Relaxed structures from a DFT study of an O vacancy holding one H in amorphous In2O3

They can include metastable forms and reference structures, such as a clean host or a free molecule. Learned potentials proposed many of the starting structures, and made any amorphous part.

A periodic cell (HIn72O107, charge +1), relaxed in HSE06:
180
Lattice="13.5484 0 0 0 13.5484 0 0 0 13.5484" pbc="T T T"
In 0.512 2.595 0.111
O 5.246 4.7 0.063
In 9.621 6.335 0.284
In 3.85 11.288 0.341
O 10.94 10.862 0.481
In 12.841 6.665 0.701
O 0.746 11.368 0.739
In 11.263 3.679 0.787
O 1.101 0.785 0.925
O 9.729 8.322 0.918
O 12.794 8.733 1.102
O 2.767 9.513 1.134
O 3.086 6.329 1.238
In 12.408 12.136 1.22
In 6.812 5.404 1.314
In 4.383 8.087 1.302
In 9.104 10.347 1.277
O 5.7 11.044 1.337
O 4.476 2.252 1.458
In 9.344 0.683 1.587
O 11.194 5.653 1.64
O 8.249 12.448 1.643
In 2.996 0.655 1.71
In 3.784 4.364 1.654
O 6.307 7.374 1.807
O 13.034 3.04 1.949
O 10.313 2.53 2.203
O 8.656 5.196 2.186
O 0.529 6.082 2.221
O 3.104 12.154 2.214
O 11.265 13.529 2.295
O 7.78 1.897 2.504
In 1.647 10.742 2.676
O 5.574 4.504 2.849
O 2.33 3.78 3.009
In 6.737 11.866 3.043
In 5.848 1.936 3.089
In 12.291 9.153 3.106
O 8.094 10.065 3.108
O 13.158 11.261 3.067
In 1.935 7.187 3.158
O 5.458 13.483 3.196
In 0.368 4.38 3.329
In 7.371 8.126 3.331
In 11.975 1.734 3.359
O 3.773 8.021 3.371
In 8.856 3.376 3.512
In 10.295 5.947 3.66
O 0.814 8.912 3.683
O 2.826 0.854 3.805
O 11.826 7.336 4.089
O 10.937 10.389 4.073
In 3.834 12.57 4.24
O 5.397 10.906 4.368
O 8.875 7.321 4.46
O 12.692 3.366 4.605
O 2.684 10.757 4.615
In 2.996 2.769 4.666
O 12.795 0.5 4.813
In 12.179 12.066 4.752
O 5.032 2.459 4.882
In 5.811 5.264 4.879
O 1.215 6.078 4.9
O 6.095 7.477 4.922
O 7.842 12.441 4.935
O 10.009 2.105 4.973
O 7.494 3.994 4.958
In 4.383 9.136 5.008
In 9.189 10.787 4.994
O 3.908 4.819 5.525
In 12.988 6.805 5.708
In 1.16 9.678 5.674
In 9.144 0.429 5.91
In 11.168 3.785 5.961
O 0.101 11.375 6.044
O 10.44 12.316 6.003
O 1.638 2.639 6.19
H 10.445 7.353 6.195
O 7.84 9.754 6.153
In 6.169 11.46 6.223
In 7.876 7.585 6.318
O 2.689 8.312 6.28
O 4.672 13.068 6.283
In 2.777 6.215 6.427
In 13.536 1.308 6.547
O 13.092 8.623 6.608
In 5.506 1.602 6.653
O 7.529 1.349 6.903
O 5.008 9.771 6.908
In 7.799 3.782 6.999
O 6.976 5.787 6.978
O 12.179 5.471 7.07
O 10.096 7.526 7.08
O 12.273 2.737 7.503
O 9.742 4.036 7.595
O 5.98 3.38 7.786
O 1.476 0.314 7.854
O 1.729 5.157 7.879
O 7.139 11.993 7.948
In 2.577 3.099 7.962
In 11.595 9.09 8.04
In 0.498 11.892 7.994
In 3.41 13.128 7.959
O 12.587 13.437 7.995
O 9.7 0.56 8.126
O 4.025 1.614 8.098
In 3.52 8.963 8.211
O 9.967 10.435 8.216
O 2.44 11.055 8.173
O 4.154 6.819 8.272
In 7.904 10.095 8.284
O 7.686 8.002 8.398
In 10.866 12.347 8.363
In 13.372 4.435 8.617
In 10.576 5.951 8.594
In 7.724 0.216 8.847
In 6.182 6.41 8.832
O 12.589 10.706 8.904
In 10.616 2.436 9.003
O 1.033 2.825 9.379
O 11.879 7.524 9.35
O 1.797 8.051 9.437
In 0.294 0.882 9.747
In 5.426 3.036 9.744
O 3.483 3.966 9.669
O 11.551 4.391 9.725
In 2.617 6.1 9.665
O 4.189 9.696 9.999
O 3.75 12.891 9.961
O 6.358 1.188 10.073
O 9.121 6.065 10.1
O 11.903 1.384 10.24
O 8.99 2.668 10.317
O 7.538 9.988 10.346
In 2.753 11.13 10.325
O 0.81 12.386 10.319
O 6.33 4.865 10.391
O 0.419 5.631 10.423
In 8.471 7.986 10.527
In 0.056 7.765 10.565
O 10.814 12.246 10.601
O 6.375 7.538 10.67
O 8.168 12.947 10.742
In 12.63 11.367 10.954
In 2.506 2.934 11.232
In 9.11 11.157 11.243
O 9.973 9.207 11.306
In 8.391 4.479 11.377
In 5.687 9.508 11.375
In 4.889 0.031 11.475
O 4.424 2.178 11.565
In 12.056 5.041 11.618
O 3.437 5.966 11.556
In 8.069 1.274 11.692
O 1.212 1.37 11.686
O 13.015 9.529 11.774
In 11.349 0.701 12.061
In 5.489 6.233 12.061
O 5.267 11.455 12.157
O 2.278 10.944 12.288
O 7.456 3.046 12.621
O 11.511 6.933 12.582
O 10.208 4.572 12.679
O 0.887 7.507 12.692
O 12.727 12.796 12.667
In 1.354 13.015 12.782
O 6.368 0.519 12.94
O 12.13 2.436 12.92
O 7.717 6 12.92
O 5.03 8.187 12.897
In 1.973 5.781 13.001
In 11.215 9.009 12.994
O 8.147 10.67 13.013
O 9.573 0.698 13.072
In 5.587 2.577 13.244
O 2.325 3.685 13.235
O 13.413 4.851 13.205
O 3.459 13.326 13.233
In 1.042 9.504 13.33
In 6.827 12.123 13.508
